Relaxed structures from a DFT study of the etch step *AlCl + *Cl → AlCl2(g) (the Al is an adatom, and takes Cl from the terrace) on RuAl(110) with 6.0 Cl per nm² on its terrace

They can include metastable forms and reference structures, such as a clean host or a free molecule. Learned potentials proposed many of the starting structures, and made any amorphous part.

A slab (Al33Cl7Ru32, net moment 3.1 μB), relaxed in r2SCAN+rVV10 with the first 32 atoms held:
72
Lattice="11.9071 0 0 -5.9535 8.4196 0 0 0 22.5" pbc="T T F"
Al 1.488 0 6
Al 4.465 0 6
Al 7.442 0 6
Al 10.419 0 6
Ru 0 2.105 6
Ru 2.977 2.105 6
Ru 5.954 2.105 6
Ru 8.93 2.105 6
Al -1.488 4.21 6
Al 1.488 4.21 6
Al 4.465 4.21 6
Al 7.442 4.21 6
Ru -2.977 6.315 6
Ru 0 6.315 6
Ru 2.977 6.315 6
Ru 5.954 6.315 6
Ru 0 0 8.105
Ru 2.977 0 8.105
Ru 5.954 0 8.105
Ru 8.93 0 8.105
Al -1.488 2.105 8.105
Al 1.488 2.105 8.105
Al 4.465 2.105 8.105
Al 7.442 2.105 8.105
Ru -2.977 4.21 8.105
Ru 0 4.21 8.105
Ru 2.977 4.21 8.105
Ru 5.954 4.21 8.105
Al -4.465 6.315 8.105
Al -1.488 6.315 8.105
Al 1.488 6.315 8.105
Al 4.465 6.315 8.105
Al 1.545 4.229 10.136
Al 4.427 0.023 10.187
Al 7.455 0.003 10.227
Ru 0.016 2.093 10.167
Ru 2.963 2.113 10.196
Ru 5.937 2.102 10.156
Ru 8.941 2.087 10.224
Al -1.553 4.206 10.163
Al 4.46 4.208 10.214
Al 7.465 4.192 10.22
Ru -2.964 6.32 10.242
Ru -0.019 6.338 10.205
Ru 2.974 6.322 10.217
Ru 5.96 6.314 10.203
Al -4.455 8.418 10.229
Al 4.468 8.415 10.238
Ru 0.07 4.231 12.145
Al 7.359 1.973 12.192
Al -1.384 2.178 12.221
Al 1.476 2.151 12.208
Al 4.467 2.197 12.208
Al 4.483 6.2 12.213
Al -4.445 6.381 12.214
Ru 5.811 0.019 12.257
Ru 6.016 4.153 12.281
Al -1.503 6.154 12.323
Al 1.463 6.41 12.259
Ru 0.014 0.014 12.42
Ru 9.005 0.021 12.385
Ru 8.884 4.134 12.415
Ru 2.946 4.223 12.397
Ru 3.003 0.063 12.468
Cl 8.961 2.096 14.082
Cl 1.487 0.883 14.238
Cl 7.384 5.127 14.163
Cl 4.482 7.421 14.165
Cl -1.457 7.495 14.228
Al 0.788 4.104 14.383
Cl 2.961 4.259 14.881
Cl -0.226 3.932 16.22
